Relaxed point defects in Ir7Pt (Fm-3m)

Each is one defect in a periodic cell, named by the atoms that it adds and removes. Nearby atoms may have rearranged, and its site needn't be the most stable one. Unless it was free, the lattice is the bulk crystal's, which may come from another functional.

Cu in place of one Ir atom (CuIr41Pt6), relaxed in r2SCAN:
48
Lattice="7.7104 -3.8552 3.8552 7.7104 3.8552 -3.8552 -3.8552 3.8552 7.7104" pbc="T T T"
Ir 7.711 1.942 -1.931
Ir 0 0.001 0.001
Ir 7.71 0.009 0.009
Ir 1.923 1.925 0.008
Ir 5.79 1.934 0.003
Ir 9.637 1.931 -0.001
Ir 3.855 3.855 0
Pt 7.714 3.874 -0.019
Ir 3.855 -1.926 1.93
Ir 7.71 -1.931 1.942
Ir 1.93 0.004 1.924
Ir 5.784 -0.001 1.931
Ir 9.631 0.003 1.934
Ir 13.498 0.008 1.925
Cu 0 1.928 1.928
Ir 3.851 1.929 1.927
Ir 7.71 1.928 1.928
Ir 11.57 1.927 1.929
Ir 1.923 3.847 1.93
Ir 5.79 3.852 1.921
Ir 3.855 5.784 1.929
Ir 7.71 3.846 3.846
Pt 3.855 3.864 3.849
Ir 5.78 -1.932 3.86
Ir 3.855 0 3.855
Pt 7.707 -0.019 3.874
Ir 1.93 1.932 3.851
Ir 5.784 1.924 3.857
Ir 9.631 1.921 3.852
Ir 0 3.854 3.854
Ir 1.928 5.783 3.855
Ir 5.798 5.787 3.862
Ir 1.927 0.001 5.78
Ir 5.78 -0.004 5.787
Ir 0.001 1.931 5.768
Ir 3.855 1.926 5.781
Ir 7.71 1.913 5.786
Ir 1.943 3.848 5.779
Ir -1.928 3.855 5.783
Ir 5.783 3.855 5.783
Ir 9.623 3.862 5.787
Ir 0 5.781 5.781
Ir 5.787 -1.925 7.702
Pt 3.856 -0.007 7.719
Ir 1.928 1.928 7.71
Ir 5.768 1.924 7.703
Pt 7.711 3.847 7.717
Pt 0 3.862 7.702

Cu in place of one Pt atom (CuIr42Pt5), relaxed in r2SCAN:
48
Lattice="7.7104 -3.8552 3.8552 7.7104 3.8552 -3.8552 -3.8552 3.8552 7.7104" pbc="T T T"
Ir 3.869 1.93 -1.921
Ir 5.786 3.854 -1.926
Pt 3.861 0.005 0.004
Pt 11.571 0.007 0.006
Ir 1.93 1.931 0.006
Ir 5.788 1.931 0.002
Ir 9.645 1.93 -0.003
Ir 3.862 3.858 0.014
Pt 7.716 3.856 0
Ir 3.852 -1.921 1.928
Ir 1.933 0.003 1.929
Ir 5.79 0.008 1.93
Ir 9.643 0.003 1.929
Ir 0.014 1.926 1.93
Ir 7.707 1.932 1.925
Ir 11.571 1.937 1.936
Ir 3.861 1.951 1.949
Ir 1.953 3.859 1.949
Ir 3.861 5.775 1.94
Ir 5.766 3.86 1.95
Ir 5.788 -1.925 3.857
Ir 3.859 0.015 3.857
Pt 7.716 -0.002 3.853
Ir -1.915 1.932 3.862
Ir 5.768 1.949 3.858
Ir 9.637 1.93 3.862
Ir 1.955 1.951 3.859
Ir 0.019 3.859 3.856
Cu 3.859 3.857 3.856
Ir 7.703 3.857 3.858
Ir 1.953 5.767 3.856
Ir 5.766 5.765 3.856
Ir 3.862 7.701 3.857
Ir 1.926 0.007 5.786
Ir 5.795 0.007 5.785
Ir 0.005 1.931 5.785
Ir 3.86 1.941 5.774
Ir 7.715 1.931 5.784
Ir -1.915 3.853 5.784
Ir 1.955 3.857 5.765
Ir 5.768 3.857 5.766
Ir 9.637 3.853 5.785
Ir 3.861 5.766 5.765
Pt 3.86 0.003 7.712
Ir 1.926 1.93 7.708
Ir 5.794 1.93 7.708
Ir 3.859 3.858 7.7
Ir 3.86 1.923 9.633
